Relaxed structures: TiAl on CdZnTe2(001)

The contact is strained to fit the semiconductor's face, in one or more orientations, and the learned potential PET-MAD chose the terminations. DFT then relaxed each cell, with the semiconductor's middle held.

A periodic cell with two interfaces (Al15Cd8Te20Ti20Zn7), relaxed in r2SCAN:
70
Lattice="4.4678 4.4678 0 -4.4678 4.4678 0 2.0007 -0.1718 42.2619" pbc="T T T"
Cd 2.234 2.234 0.862
Cd 2.234 6.702 0.862
Te 0 2.234 2.586
Te 0 6.702 2.586
Zn 0 4.468 4.05
Zn 4.468 4.468 4.05
Te -2.234 4.468 5.515
Te 2.234 4.468 5.515
Cd 2.256 2.238 7.249
Cd 2.193 6.701 7.237
Te -0.016 2.004 8.941
Te 0.002 6.88 9.053
Zn -0.062 4.432 9.379
Te 0.634 0.451 12.496
Te 2.204 3.634 12.475
Te -0.822 4.273 12.489
Ti 0.097 2.498 14.513
Ti -1.733 6.052 14.511
Ti -2.601 3.4 14.573
Ti 3.648 4.275 14.635
Ti 0.964 5.15 14.567
Al 0.983 0.721 16.532
Al 1.846 3.361 16.531
Al -0.818 4.276 16.518
Al 2.762 6.076 16.509
Al 0.066 6.941 16.507
Ti 0.07 2.489 18.536
Ti 3.647 4.276 18.499
Ti 0.969 5.175 18.499
Ti -1.71 6.06 18.54
Ti 1.86 7.842 18.501
Al 0.959 0.69 20.546
Al 1.866 3.394 20.546
Al -0.819 4.272 20.542
Al 2.752 6.057 20.546
Al 0.078 6.96 20.545
Ti 0.07 2.491 22.569
Ti 3.646 4.274 22.607
Ti 0.967 5.176 22.587
Ti -1.71 6.054 22.551
Ti 1.862 7.844 22.582
Al 1.842 3.359 24.549
Al 0.998 0.715 24.556
Al -0.827 4.28 24.572
Al 2.753 6.092 24.579
Al 0.067 6.929 24.58
Ti 3.643 4.277 26.409
Ti 2.739 1.565 26.623
Ti 0.097 2.52 26.564
Ti 0.983 5.176 26.559
Ti 1.834 7.835 26.583
Te 2.28 3.518 28.532
Te 4.994 5.101 28.546
Te -0.827 4.194 28.625
Cd 1.234 6.518 29.122
Cd -0.149 2.19 31.113
Te 1.759 6.518 31.997
Te 2.344 2.062 32.109
Zn 1.974 4.221 33.564
Zn -2.513 4.372 33.559
Te -0.258 4.277 35.008
Te 4.212 4.315 35.019
Cd -0.233 2.062 36.747
Cd -0.233 6.53 36.747
Te 2.001 2.062 38.471
Te 2.001 6.53 38.471
Zn -2.467 4.296 39.936
Zn 2.001 4.296 39.936
Te -0.233 4.296 41.4
Te 4.235 4.296 41.4
